Relaxed structures from a DFT study of an O vacancy holding one H in amorphous Ga-Zn oxide (Ga:Zn = 1:2)

They can include metastable forms and reference structures, such as a clean host or a free molecule. Learned potentials proposed many of the starting structures, and made any amorphous part.

A periodic cell (Ga24HO83Zn48, charge +1), relaxed in r2SCAN:
156
Lattice="12.6194 0 0 0 12.6194 0 0 0 12.6194" pbc="T T T"
O 3.23 0.116 0.133
O 8.559 12.088 0.101
O 3.252 3.227 0.224
Ga 10.014 0.604 0.254
Zn 2.034 1.732 0.296
Zn 11.951 10.346 0.261
Zn 3.376 7.569 0.415
Ga 2.553 11.003 0.412
O 1.531 8.376 0.539
H 6.69 9.354 0.73
O 11.901 3.773 0.962
O 2.337 5.954 1.042
Zn 7.706 7.73 1.016
O 9.448 8.639 1.015
Zn 8.751 10.482 1.061
Zn 4.821 0.661 1.238
Ga 5.204 9.727 1.301
Ga 6.146 3.759 1.461
O 11.655 7.066 1.502
Ga 3.235 4.498 1.602
O 0.828 1.23 1.695
O 4.982 5.138 1.842
Ga 1.012 6.966 1.806
O 10.34 1.431 1.877
Ga 12.001 2.276 2.045
O 4.456 8.249 2.121
O 11.796 9.911 2.073
O 5.254 11.406 2.134
O 5.48 2.19 2.178
Zn 11.329 5.165 2.205
O 2.194 10.947 2.206
Ga 10.744 8.477 2.429
O 7.603 3.902 2.558
O 7.38 7.009 2.762
O 8.18 10.389 2.883
Zn 1.584 0.07 2.976
Zn 0.889 9.717 2.956
O 7.919 0.719 3.114
O 2.844 3.647 3.142
Zn 5.344 6.572 3.103
Zn 6.889 11.812 3.164
O 0.371 5.571 3.263
O 1.602 7.824 3.424
Ga 8.051 5.393 3.515
O 9.881 5.39 3.513
Ga 9.623 1.104 3.626
Zn 4.196 2.42 3.63
O 3.397 0.658 3.72
Zn 7.214 2.373 3.729
O 12.014 2.871 3.758
Zn 8.069 8.58 3.778
Zn 4.055 11.467 3.765
Zn 3.47 8.441 3.92
Zn 1.136 3.833 3.973
O 10.04 8.736 4.105
O 10.651 12.335 4.139
Zn 9.645 10.76 4.219
Zn 10.533 3.857 4.501
O 9.114 2.481 4.839
Ga 0.799 6.659 4.753
O 4.429 7.006 4.844
O 0.315 9.744 4.797
O 6.799 5.424 4.894
O 6.546 8.861 4.863
O 3.326 10.113 4.874
O 1.148 12.269 4.874
O 5.723 2.285 5.048
O 5.86 11.839 5.011
Zn 2.334 1.067 5.43
O 1.584 2.79 5.589
Ga 1.696 10.573 5.595
Zn 11.902 12.346 5.56
Zn 6.198 7.147 5.737
Zn 11.454 9.003 5.737
O 1.913 5.578 5.758
O 12.022 7.171 5.849
Ga 6.742 10.385 5.799
O 8.534 10.78 5.853
Ga 5.434 0.728 6.014
Zn 6.109 3.974 6.046
O 11.052 3.998 6.394
Zn 3.318 6.752 6.485
Zn 12.546 2.764 6.645
Zn 2.611 3.99 6.669
O 11.137 10.74 6.706
O 3.723 0.709 6.758
Zn 9.281 3.213 6.837
O 12.021 0.987 6.968
Zn 11.233 5.831 6.958
O 2.032 8.203 6.97
O 4.455 3.712 7.23
O 7.576 4.059 7.343
O 7.196 7.229 7.41
O 1.657 10.944 7.415
Ga 9.431 10.696 7.464
O 6.431 10.148 7.577
O 6.144 0.723 7.766
Ga 7.877 5.676 8.164
O 9.723 5.808 8.249
O 4.115 6.49 8.226
Ga 0.696 7.756 8.186
Zn 2.867 9.347 8.23
Zn 12.485 10.852 8.231
Zn 2.941 12.137 8.171
Zn 4.344 2.061 8.334
O 1.207 3.176 8.277
Zn 10.868 0.629 8.396
Zn 7.93 0.907 8.429
O 0.001 6.076 8.43
O 9.562 2.168 8.504
Ga 7.276 8.757 8.459
O 12.005 8.979 8.476
O 9.26 12.152 8.541
O 9.057 9.25 8.594
Zn 5.709 11.563 8.614
Zn 5.042 4.899 8.726
O 3.941 10.627 9.04
Ga 0.757 4.645 9.302
Zn 1.225 1.566 9.367
O 12.536 12.477 9.432
O 3.142 0.931 9.502
O 6.676 5.657 9.686
O 1.823 8.26 9.704
Zn 10.572 8.597 9.718
Ga 10.473 5.415 9.901
Zn 3.114 6.81 9.858
O 4.833 3.266 9.987
O 6.288 8.711 10.017
O 2.236 5.102 10.235
O 7.563 1.664 10.347
Ga 9.215 2.543 10.279
O 11.861 4.253 10.278
O 5.815 11.678 10.529
O 9.148 4.311 10.609
Zn 4.877 9.926 10.675
O 10.188 6.969 10.768
Ga 6.016 7.081 10.79
Zn 4.197 0.224 11.006
Ga 6.111 2.582 11.129
Zn 3.325 3.909 11.121
O 0.747 1.658 11.346
Zn 0.971 8.844 11.327
Ga 0.131 12.485 11.273
O 4.298 7.078 11.383
O 11.646 9.12 11.424
O 10.316 1.844 11.541
Zn 7.785 5.15 11.523
Zn 7.16 12.567 11.543
Zn 11.887 3.069 11.801
O 1.155 10.974 11.82
O 5.615 1.124 12.104
O 7.208 6.803 12.144
O 6.671 3.807 12.333
Zn 10.837 7.635 12.396
O 11.406 12.125 12.44
O 4.03 9.947 12.465

A periodic cell (Ga24HO83Zn48, charge +1), relaxed in HSE06:
156
Lattice="12.6194 0 0 0 12.6194 0 0 0 12.6194" pbc="T T T"
O 3.23 0.126 0.125
O 8.565 12.082 0.088
O 3.232 3.235 0.23
Ga 10.013 0.599 0.251
Zn 2.023 1.731 0.298
Zn 11.963 10.363 0.259
Zn 3.377 7.553 0.421
Ga 2.557 11.019 0.407
O 1.535 8.36 0.536
H 6.687 9.375 0.724
O 11.881 3.766 0.961
Zn 7.713 7.705 1.012
O 9.442 8.635 1.015
O 2.337 5.951 1.058
Zn 8.72 10.472 1.05
Zn 4.833 0.655 1.223
Ga 5.194 9.734 1.301
Ga 6.138 3.76 1.463
O 11.657 7.068 1.508
Ga 3.231 4.494 1.61
O 0.826 1.242 1.707
O 4.977 5.133 1.849
Ga 1.013 6.964 1.81
O 10.344 1.417 1.874
Ga 11.993 2.277 2.042
O 4.462 8.253 2.116
O 11.798 9.906 2.064
O 5.255 11.406 2.137
O 5.475 2.19 2.167
Zn 11.336 5.167 2.211
O 2.182 10.956 2.193
Ga 10.743 8.482 2.417
O 7.59 3.905 2.555
O 7.385 7.003 2.761
Zn 0.888 9.717 2.95
O 8.176 10.39 2.878
Zn 1.584 0.07 2.978
O 7.918 0.715 3.102
Zn 5.344 6.568 3.108
O 2.853 3.65 3.151
Zn 6.89 11.808 3.175
O 0.379 5.576 3.261
O 1.597 7.824 3.425
Ga 8.051 5.387 3.512
O 9.872 5.37 3.509
Ga 9.617 1.098 3.618
Zn 4.2 2.41 3.621
O 3.392 0.659 3.734
Zn 7.22 2.368 3.719
O 12.014 2.89 3.743
Zn 8.071 8.581 3.766
Zn 4.061 11.476 3.771
Zn 3.468 8.436 3.918
Zn 1.142 3.83 3.974
O 10.043 8.738 4.089
O 10.636 12.335 4.14
Zn 9.637 10.758 4.218
Zn 10.528 3.844 4.506
O 9.113 2.47 4.831
Ga 0.801 6.654 4.751
O 0.322 9.752 4.793
O 6.803 5.422 4.891
O 4.439 7.017 4.851
O 6.569 8.86 4.874
O 3.317 10.117 4.858
O 1.144 12.272 4.879
O 5.733 2.276 5.047
O 5.869 11.834 5.021
Zn 2.33 1.067 5.438
O 1.578 2.789 5.6
Ga 1.697 10.579 5.59
Zn 11.895 12.343 5.555
Zn 6.218 7.147 5.734
Zn 11.463 8.995 5.714
O 1.923 5.587 5.754
O 12.017 7.16 5.832
Ga 6.752 10.381 5.805
O 8.538 10.778 5.858
Ga 5.44 0.726 6.013
Zn 6.114 3.965 6.043
O 11.047 4.002 6.395
Zn 3.315 6.768 6.489
Zn 12.541 2.759 6.656
Zn 2.604 3.995 6.668
O 11.138 10.727 6.708
O 3.733 0.704 6.754
Zn 9.287 3.218 6.847
O 11.988 0.99 6.957
Zn 11.238 5.832 6.967
O 2.026 8.206 6.981
O 4.454 3.706 7.229
O 7.579 4.069 7.339
O 7.202 7.228 7.423
O 1.666 10.947 7.408
Ga 9.437 10.695 7.463
O 6.442 10.14 7.577
O 6.148 0.714 7.76
Ga 7.88 5.677 8.166
O 4.103 6.476 8.233
Ga 0.7 7.76 8.2
Zn 2.852 9.355 8.246
Zn 12.494 10.852 8.22
Zn 2.959 12.132 8.164
Zn 4.35 2.057 8.33
O 1.192 3.183 8.292
O 9.72 5.801 8.261
Zn 10.86 0.628 8.402
Zn 7.932 0.91 8.432
O 0.016 6.079 8.424
O 9.552 2.169 8.515
Ga 7.287 8.757 8.461
O 12.018 8.983 8.496
O 9.255 12.149 8.533
O 9.06 9.257 8.597
Zn 5.719 11.554 8.61
Zn 5.041 4.893 8.722
O 3.949 10.63 9.038
Ga 0.75 4.652 9.312
Zn 1.233 1.574 9.381
O 12.535 12.481 9.428
O 3.144 0.93 9.495
O 6.675 5.658 9.683
O 1.829 8.259 9.71
Zn 10.576 8.607 9.727
Ga 10.46 5.418 9.915
Zn 3.109 6.798 9.867
O 4.831 3.264 9.995
O 6.299 8.708 10.015
O 7.56 1.675 10.347
Ga 9.209 2.547 10.284
O 11.856 4.272 10.286
O 2.223 5.098 10.251
O 5.822 11.678 10.522
O 9.147 4.31 10.624
Zn 4.893 9.928 10.673
O 10.202 6.974 10.771
Ga 6.018 7.083 10.783
Zn 4.2 0.216 11
Ga 6.106 2.579 11.131
Zn 3.328 3.912 11.127
O 0.739 1.655 11.347
Zn 0.974 8.846 11.333
Ga 0.128 12.487 11.263
O 4.305 7.089 11.38
O 11.652 9.123 11.436
O 10.302 1.845 11.544
Zn 7.763 5.138 11.521
Zn 7.169 12.571 11.53
Zn 11.872 3.075 11.799
O 1.157 10.987 11.822
O 5.619 1.117 12.093
O 7.21 6.803 12.131
O 6.654 3.802 12.336
Zn 10.843 7.643 12.399
O 11.404 12.13 12.424
O 4.037 9.973 12.465

A periodic cell (Ga24O84Zn48), relaxed in r2SCAN:
156
Lattice="12.6194 0 0 0 12.6194 0 0 0 12.6194" pbc="T T T"
O 3.187 0.106 0.137
O 8.523 12.113 0.124
O 3.216 3.224 0.239
Ga 9.976 0.587 0.284
Zn 2.008 1.72 0.307
Zn 11.85 10.335 0.276
Zn 3.366 7.597 0.408
Ga 2.499 10.991 0.417
O 1.519 8.384 0.537
O 6.764 9.459 0.496
O 11.883 3.762 0.978
Zn 7.62 7.76 0.98
O 9.449 8.588 1.039
Zn 8.421 10.394 0.977
O 2.326 5.965 1.051
Zn 4.792 0.646 1.242
Ga 5.176 9.773 1.28
Ga 6.124 3.746 1.465
O 11.666 7.057 1.513
Ga 3.212 4.501 1.611
O 0.812 1.227 1.72
O 4.964 5.129 1.838
Ga 0.995 6.981 1.794
O 10.315 1.43 1.9
Ga 11.977 2.265 2.062
O 4.436 8.273 2.115
O 11.806 9.898 2.09
O 5.448 2.181 2.183
Zn 11.32 5.175 2.21
O 2.17 10.949 2.221
O 5.207 11.444 2.157
Ga 10.716 8.485 2.424
O 7.578 3.885 2.567
O 7.353 6.984 2.762
O 8.178 10.402 2.92
Zn 1.56 0.061 3.002
Zn 5.332 6.621 3.037
Zn 0.882 9.708 2.974
O 7.894 0.713 3.155
O 2.828 3.646 3.152
Zn 6.869 11.799 3.156
O 0.355 5.542 3.289
O 1.589 7.807 3.427
Ga 8.033 5.384 3.513
O 9.866 5.366 3.514
Ga 9.604 1.092 3.647
Zn 4.173 2.409 3.639
Zn 7.191 2.37 3.745
Zn 8.043 8.582 3.722
O 3.365 0.657 3.759
O 11.999 2.84 3.783
Zn 4.031 11.465 3.781
Zn 3.461 8.434 3.912
Zn 1.117 3.811 3.982
O 10.031 8.728 4.117
Zn 9.629 10.76 4.206
O 10.643 12.334 4.165
Zn 10.522 3.846 4.508
Ga 0.789 6.642 4.756
O 4.427 6.99 4.823
O 0.314 9.717 4.817
O 9.103 2.472 4.86
O 6.834 5.382 4.937
O 6.551 8.838 4.869
O 3.312 10.098 4.883
O 1.135 12.245 4.903
O 5.839 11.818 5.024
O 5.701 2.266 5.062
Zn 2.307 1.053 5.464
O 1.577 2.787 5.607
Ga 1.688 10.543 5.626
Zn 11.892 12.325 5.584
Zn 6.208 7.112 5.705
Zn 11.42 8.986 5.707
O 1.911 5.582 5.775
Ga 6.743 10.367 5.793
O 12.022 7.161 5.867
O 8.528 10.788 5.865
Ga 5.416 0.704 6.025
Zn 6.11 3.944 6.066
O 11.043 3.982 6.404
Zn 3.323 6.765 6.474
Zn 12.538 2.755 6.662
Zn 2.61 3.996 6.673
O 11.133 10.717 6.72
O 3.706 0.69 6.782
Zn 9.273 3.183 6.845
O 12.023 0.974 6.985
Zn 11.223 5.818 6.962
O 2.034 8.206 6.991
O 4.446 3.692 7.242
O 7.569 4.01 7.373
O 7.188 7.187 7.399
O 1.646 10.927 7.443
Ga 9.423 10.668 7.47
O 6.419 10.111 7.569
O 6.132 0.686 7.77
Ga 7.865 5.64 8.17
O 9.712 5.787 8.248
O 4.077 6.461 8.226
Ga 0.687 7.739 8.19
Zn 12.474 10.827 8.25
Zn 2.941 12.105 8.198
Zn 4.318 2.042 8.345
O 1.197 3.16 8.295
Zn 2.863 9.325 8.283
Zn 10.86 0.599 8.403
Zn 7.915 0.862 8.438
O 12.615 6.056 8.434
Ga 7.263 8.713 8.444
O 9.554 2.127 8.505
O 11.998 8.959 8.5
O 9.045 9.213 8.584
Zn 5.69 11.517 8.611
O 9.255 12.118 8.559
Zn 5.032 4.889 8.733
O 3.936 10.605 9.084
Ga 0.755 4.634 9.318
Zn 1.204 1.547 9.38
O 12.511 12.46 9.447
O 3.117 0.912 9.516
O 6.66 5.623 9.682
O 1.8 8.235 9.725
Zn 10.554 8.576 9.728
Ga 10.466 5.393 9.899
Zn 3.116 6.803 9.877
O 4.812 3.241 9.995
O 6.275 8.652 9.992
O 7.543 1.636 10.339
Ga 9.202 2.496 10.279
O 11.859 4.241 10.293
O 2.231 5.092 10.252
O 5.808 11.669 10.517
O 9.146 4.27 10.578
O 10.184 6.943 10.766
Ga 6.037 7.051 10.833
Zn 4.955 9.897 10.751
Zn 4.166 0.172 11.014
Ga 6.087 2.533 11.127
Zn 3.318 3.891 11.132
Zn 0.93 8.852 11.336
Ga 0.101 12.474 11.289
O 0.721 1.647 11.356
O 4.301 7.062 11.396
O 11.603 9.111 11.434
Zn 7.782 5.062 11.517
O 10.294 1.832 11.565
Zn 7.136 12.523 11.563
Zn 11.861 3.055 11.817
O 1.115 10.964 11.815
O 5.576 1.086 12.104
O 7.199 6.67 12.171
O 6.668 3.732 12.344
Zn 10.752 7.636 12.417
O 3.958 9.948 12.461
O 11.388 12.132 12.469

A periodic cell (Ga24HO83Zn48, net moment 1 μB), relaxed in r2SCAN:
156
Lattice="12.6194 0 0 0 12.6194 0 0 0 12.6194" pbc="T T T"
O 3.088 12.577 0.19
Zn 2.015 1.681 0.326
O 3.115 3.288 0.326
Ga 9.821 0.603 0.361
Zn 3.551 7.46 0.406
O 1.81 8.55 0.409
Zn 11.12 10.161 0.431
Ga 2.469 10.717 0.433
O 8.133 12.563 0.452
H 6.745 9.244 0.747
O 12.011 3.693 1.013
Zn 7.792 7.778 0.989
O 9.62 8.286 1.047
Zn 4.766 0.482 1.057
O 2.332 6.01 1.177
Ga 5.309 9.699 1.341
Ga 6.052 3.614 1.457
O 11.896 6.951 1.528
Ga 1.116 7.299 1.634
Ga 3.145 4.489 1.762
O 0.93 1.204 1.855
O 10.349 1.413 1.917
O 4.935 5.023 1.926
O 5.417 1.984 2.037
Ga 12.031 2.163 2.048
O 4.474 8.209 2.098
O 11.816 9.684 2.124
O 5.418 11.406 2.087
Zn 11.466 5.135 2.194
O 2.161 10.831 2.232
Zn 7.441 11.882 2.188
Ga 10.708 8.303 2.54
O 7.513 3.758 2.553
O 7.378 6.959 2.737
O 8.346 10.316 2.844
Zn 5.407 6.561 3.058
Zn 0.807 9.809 3.124
Zn 1.673 12.552 3.061
O 9.871 5.293 3.344
O 2.83 3.645 3.352
Ga 8.05 5.31 3.42
O 1.507 7.73 3.423
O 8.167 0.532 3.491
Zn 4.235 2.297 3.558
Zn 8.127 8.632 3.743
O 3.411 0.592 3.803
Ga 9.909 1.303 3.791
Zn 7.348 2.229 3.809
O 11.831 2.548 3.837
O 0.017 5.214 3.842
Zn 4.298 11.466 3.835
Zn 3.445 8.372 3.878
Zn 0.988 3.522 4.007
O 10.062 8.353 4.23
Zn 9.195 11.288 4.223
O 10.712 12.399 4.36
Zn 10.728 4.054 4.559
Ga 0.76 6.604 4.804
O 4.469 6.98 4.821
O 3.359 10.051 4.802
O 9.168 2.646 4.902
O 6.89 5.359 4.884
O 6.61 8.839 4.879
O 5.756 2.258 5.022
O 0.369 9.68 4.955
O 1.246 12.141 5.019
O 5.663 11.827 5.221
Zn 2.344 1.026 5.473
Zn 6.299 7.09 5.634
Zn 11.323 9.019 5.589
O 1.626 2.795 5.697
Zn 12.027 12.289 5.694
Ga 1.831 10.356 5.791
Ga 6.603 10.378 5.816
O 2.028 5.862 5.887
Zn 6.178 3.929 6.025
Zn 2.891 4.216 6.027
O 8.387 10.865 5.97
Ga 5.424 0.787 6.123
O 12.21 7.287 6.154
O 11.165 3.986 6.48
Zn 3.445 7.04 6.563
Zn 9.35 3.207 6.84
O 11.124 10.686 6.784
O 3.715 0.968 6.877
Zn 0.041 2.757 6.851
O 2.172 8.525 7.046
O 12.105 0.956 7.144
O 4.427 3.847 7.114
Zn 11.312 5.811 7.075
O 7.607 3.96 7.366
O 7.199 7.109 7.396
Ga 9.415 10.659 7.439
O 6.143 9.958 7.566
O 1.712 11.02 7.582
O 6.294 0.539 7.73
Ga 0.67 7.785 7.939
Zn 2.966 12.323 8.134
Ga 7.876 5.574 8.187
O 9.725 5.704 8.286
O 4.14 6.617 8.31
Zn 12.473 10.833 8.321
Zn 7.958 0.947 8.417
Zn 3.488 2.525 8.368
Ga 7.081 8.625 8.416
Zn 10.853 0.596 8.512
O 1.278 3.084 8.493
O 0.099 6.089 8.48
O 9.56 2.116 8.563
O 12.051 8.97 8.617
Zn 2.814 9.616 8.636
Zn 5.814 11.538 8.642
Zn 4.988 4.954 8.674
O 8.87 9.289 8.683
O 9.241 12.031 8.709
Ga 0.776 4.637 9.382
O 2.819 1.019 9.527
Zn 0.904 1.45 9.52
O 4.013 11.026 9.469
O 12.327 12.367 9.606
O 6.678 5.531 9.689
O 1.859 8.355 9.741
Zn 10.632 8.554 9.835
Zn 3.034 6.849 9.874
O 4.567 3.414 9.964
Ga 10.438 5.317 9.952
O 6.153 8.507 10.019
Zn 8.668 10.702 10.19
O 7.433 1.73 10.298
Ga 9.126 2.512 10.342
O 11.832 4.151 10.278
O 2.109 5.231 10.41
O 6.772 11.201 10.356
O 9.12 4.267 10.737
Ga 5.983 6.891 10.836
O 10.257 6.893 10.777
Zn 5.215 10.018 10.822
Zn 3.644 0.007 10.93
Ga 5.819 2.499 10.957
Zn 0.879 9.004 11.263
Zn 3.414 4.329 11.387
O 4.281 6.568 11.45
Zn 7.082 0.066 11.528
O 0.567 1.493 11.536
Ga 12.584 12.307 11.463
O 10.22 1.781 11.591
Zn 7.653 4.972 11.624
O 11.601 9.052 11.556
O 5.286 0.874 11.678
O 1.229 10.967 11.683
Zn 11.816 2.991 11.845
O 7.153 6.672 12.225
O 6.43 3.626 12.277
Zn 10.899 7.411 12.456
O 4.177 9.945 12.462
O 11.13 11.981 12.533

A periodic cell (Ga24HO83Zn48, net moment 1 μB), relaxed in HSE06:
156
Lattice="12.6194 0 0 0 12.6194 0 0 0 12.6194" pbc="T T T"
O 3.119 0.119 0.174
Ga 9.825 0.612 0.324
Zn 1.995 1.782 0.301
O 3.151 3.326 0.255
Zn 11.659 10.309 0.386
O 8.153 12.572 0.428
Zn 3.533 7.359 0.49
O 1.838 8.435 0.549
Ga 2.521 10.973 0.498
H 6.683 9.261 0.678
O 11.932 3.718 1.044
Zn 7.726 7.803 1.01
O 9.567 8.168 1.038
Zn 4.839 0.525 1.054
O 2.305 5.916 1.219
Ga 5.261 9.713 1.292
Ga 6.079 3.634 1.495
O 11.864 6.96 1.573
Ga 1.083 7.184 1.675
O 0.895 1.236 1.798
Ga 3.163 4.421 1.757
O 10.348 1.374 1.904
Ga 11.996 2.181 2.044
O 4.93 5.01 1.954
O 5.439 2.014 2.079
O 4.49 8.209 2.104
O 11.833 9.735 2.148
O 5.403 11.415 2.054
Zn 7.448 11.825 2.101
Zn 11.392 5.165 2.232
O 2.146 10.912 2.267
Ga 10.656 8.393 2.461
O 7.527 3.75 2.593
O 7.347 6.935 2.751
O 8.287 10.248 2.789
Zn 1.662 0.028 3.049
Zn 5.39 6.546 3.087
Zn 0.866 9.736 3.088
O 2.809 3.545 3.297
O 8.131 0.473 3.437
O 9.839 5.259 3.43
O 1.511 7.682 3.446
Ga 8.026 5.307 3.452
Zn 4.256 2.284 3.603
Ga 9.864 1.211 3.748
Zn 8.08 8.6 3.745
O 3.4 0.594 3.833
Zn 7.324 2.173 3.792
O 11.833 2.487 3.843
O 0.041 5.162 3.79
Zn 4.324 11.492 3.806
Zn 3.452 8.38 3.879
Zn 1.001 3.483 4.006
O 10.035 8.392 4.158
Zn 9.072 11.252 4.189
O 10.651 12.296 4.302
Zn 10.65 3.913 4.533
Ga 0.761 6.521 4.756
O 4.426 6.976 4.834
O 3.353 10.077 4.771
O 9.137 2.525 4.899
O 6.836 5.352 4.887
O 6.595 8.814 4.912
O 0.41 9.673 4.943
O 1.2 12.215 4.989
O 5.772 2.217 5.056
O 5.684 11.812 5.193
Zn 11.3 9.065 5.438
Zn 2.382 1.034 5.516
Zn 11.957 12.294 5.622
O 1.583 2.761 5.714
Zn 6.261 7.076 5.658
Ga 1.825 10.529 5.661
Ga 6.555 10.351 5.844
O 1.936 5.798 5.947
Zn 6.159 3.905 6.023
O 12.086 7.229 6.026
O 8.331 10.874 5.953
Ga 5.486 0.729 6.151
Zn 2.747 4.148 6.306
O 11.068 3.929 6.446
Zn 3.423 6.952 6.552
Zn 12.576 2.721 6.831
Zn 9.274 3.132 6.844
O 11.12 10.55 6.798
O 3.767 0.89 6.885
Zn 11.165 5.737 7.012
O 12.055 0.903 7.069
O 2.093 8.332 7.068
O 4.428 3.805 7.162
O 7.576 3.979 7.365
O 7.073 7.093 7.438
Ga 9.38 10.611 7.388
O 1.775 11.017 7.502
Ga 0.474 7.66 7.59
O 6 9.956 7.557
O 6.32 0.516 7.77
Ga 7.833 5.591 8.19
Zn 12.476 10.894 8.247
Zn 3.061 12.262 8.209
O 9.665 5.734 8.279
O 4.1 6.536 8.297
Zn 3.83 2.374 8.395
O 1.079 3.174 8.448
O 12.575 6.097 8.416
Ga 6.95 8.644 8.42
Zn 10.883 0.611 8.504
Zn 7.993 0.821 8.526
O 8.732 9.258 8.526
Zn 2.407 9.502 8.539
O 9.567 2.104 8.577
O 9.362 11.997 8.637
Zn 5.015 4.933 8.71
O 12.481 8.985 8.752
Zn 5.918 11.481 8.777
Ga 0.702 4.708 9.369
O 2.859 1.096 9.507
Zn 0.983 1.58 9.517
O 4.115 11.273 9.586
O 12.436 12.421 9.557
O 6.676 5.546 9.716
Ga 10.415 5.424 9.942
Zn 3.074 6.883 9.864
Zn 10.947 8.68 9.939
O 4.639 3.409 10.015
O 5.96 8.516 10.007
Zn 8.866 10.548 10.099
O 2.666 8.752 10.226
O 7.47 1.782 10.308
Ga 9.141 2.576 10.328
O 11.807 4.29 10.348
O 2.071 5.316 10.349
O 7.106 11.227 10.269
Zn 4.469 9.646 10.638
O 9.132 4.332 10.727
O 10.325 7.016 10.724
Ga 5.968 6.904 10.85
Zn 3.78 0.116 10.925
Ga 5.902 2.536 11.026
Zn 3.424 4.445 11.357
Zn 1.152 9.015 11.426
Ga 12.594 12.441 11.409
Zn 7.125 0.007 11.485
O 0.564 1.603 11.499
O 4.29 6.48 11.501
O 10.213 1.84 11.596
Zn 7.676 5.015 11.648
O 5.39 0.91 11.733
O 11.88 8.962 11.664
Zn 11.772 3.083 11.857
O 1.097 11.041 11.932
O 7.163 6.722 12.199
O 6.502 3.657 12.336
O 11.118 12.019 12.402
Zn 10.89 7.444 12.463
O 4.076 10.067 12.513

A periodic cell (Ga24HO83Zn48, charge -1), relaxed in r2SCAN:
156
Lattice="12.6194 0 0 0 12.6194 0 0 0 12.6194" pbc="T T T"
O 3.052 12.617 0.104
O 3.092 3.208 0.202
Zn 1.935 1.659 0.325
Zn 3.462 7.725 0.266
Zn 11.813 10.351 0.334
Ga 9.825 0.668 0.391
O 1.605 8.514 0.422
Ga 2.416 10.822 0.441
Zn 8.704 10.096 0.5
O 8.186 12.463 0.53
H 6.607 9.165 0.814
Zn 4.717 0.495 1.028
O 2.343 6.025 1.034
Zn 7.653 7.542 0.975
O 11.964 3.7 1.095
O 9.478 8.177 1.125
Ga 5.161 9.716 1.308
Ga 6.068 3.607 1.457
O 11.828 6.985 1.539
Ga 3.135 4.489 1.575
Ga 1.097 7.197 1.645
O 0.771 1.096 1.746
O 4.923 5.005 1.858
O 10.266 1.44 2
O 5.397 1.985 2.004
Ga 11.976 2.166 2.128
O 4.405 8.198 2.122
O 11.786 9.774 2.113
O 5.361 11.419 2.093
O 2.095 10.865 2.234
Zn 11.425 5.154 2.253
Zn 7.274 11.946 2.312
Ga 10.738 8.337 2.481
O 8.386 10.31 2.496
O 7.512 3.77 2.572
O 7.301 6.927 2.755
Zn 5.27 6.54 3.018
Zn 1.612 12.586 3.026
O 2.764 3.587 3.11
Zn 0.823 9.751 3.101
O 9.838 5.323 3.433
O 1.525 7.726 3.408
O 7.957 0.546 3.542
Zn 4.184 2.337 3.517
Ga 8.014 5.305 3.472
Zn 8.012 8.647 3.565
O 3.362 0.619 3.733
Ga 9.698 1.102 3.8
O 0.1 5.316 3.751
Zn 7.282 2.296 3.851
O 11.956 2.6 3.891
Zn 3.44 8.439 3.874
Zn 4.279 11.533 3.872
Zn 1.054 3.639 3.993
O 10.022 8.685 4.141
Zn 9.515 10.779 4.084
O 10.678 12.253 4.185
Zn 10.626 3.908 4.517
O 6.556 8.919 4.738
Ga 0.795 6.618 4.831
O 4.443 7.024 4.815
O 3.367 10.104 4.819
O 9.158 2.522 4.92
O 6.822 5.366 4.885
O 0.394 9.65 4.93
O 1.208 12.161 4.948
O 5.666 2.315 4.977
O 5.746 11.873 5.198
Zn 2.271 1.073 5.431
Zn 6.277 7.153 5.554
Zn 11.97 12.297 5.568
O 1.626 2.853 5.684
Zn 11.371 9.026 5.661
Ga 1.809 10.439 5.747
Ga 6.665 10.41 5.777
O 8.502 10.663 5.824
O 2.017 5.829 5.953
Ga 5.447 0.813 6.096
Zn 6.153 3.934 6.051
O 12.176 7.287 6.123
O 11.085 4.037 6.398
Zn 2.774 4.159 6.438
Zn 3.437 7.047 6.554
O 3.686 0.872 6.734
O 11.158 10.721 6.709
Zn 12.561 2.796 6.752
Zn 9.341 3.127 6.917
O 12.114 0.96 6.952
O 2.153 8.515 7.045
Zn 11.287 5.806 7.064
O 4.486 3.834 7.201
O 7.369 7.142 7.206
O 7.632 4.002 7.327
Ga 9.45 10.792 7.396
O 6.279 9.937 7.517
O 1.688 11.063 7.527
O 6.078 1.107 7.789
Ga 0.659 7.812 7.959
Ga 7.915 5.61 8.113
Zn 3.012 12.328 8.102
Ga 7.4 8.646 8.207
Zn 4.379 2.132 8.336
O 9.74 5.808 8.309
O 4.233 6.681 8.268
Zn 12.457 10.943 8.251
O 9.269 12.331 8.314
Zn 10.88 0.777 8.365
O 0.917 3.174 8.449
O 0.039 6.152 8.488
O 12.069 9.058 8.577
Zn 2.687 9.623 8.632
Zn 7.531 0.356 8.716
O 9.944 2.432 8.651
Zn 5.013 4.986 8.701
O 9.053 9.407 8.678
Zn 5.591 10.486 9.3
Zn 1.07 1.562 9.445
Ga 0.691 4.707 9.406
O 3.796 11.016 9.446
O 2.983 1.098 9.494
O 12.387 12.485 9.507
O 6.679 5.707 9.595
O 1.787 8.278 9.708
Zn 3.083 6.852 9.825
Zn 10.652 8.582 9.765
O 6.613 8.732 9.912
O 4.809 3.32 9.963
Ga 10.364 5.397 10.007
O 7.072 11.465 10.01
O 2.285 5.109 10.168
Ga 9.185 2.527 10.285
O 7.554 1.653 10.351
O 11.866 4.477 10.552
O 9.055 4.297 10.701
Ga 6.019 7.178 10.687
Zn 8.193 9.978 10.738
O 10.1 7.008 10.769
Zn 3.741 12.525 10.866
Ga 5.972 2.381 11.039
Zn 3.289 3.864 11.093
Zn 0.868 8.911 11.241
O 4.327 7.04 11.304
O 0.579 1.626 11.448
Zn 7.497 4.99 11.437
Ga 12.525 12.492 11.357
O 11.592 9.058 11.532
Zn 7.174 12.53 11.566
O 5.378 0.752 11.703
O 10.203 1.894 11.679
Zn 11.794 3.086 11.89
O 0.957 10.991 11.88
O 7.083 6.692 12.093
O 6.511 3.581 12.304
Zn 10.803 7.51 12.434
O 11.112 12.073 12.458
O 3.951 9.908 12.562
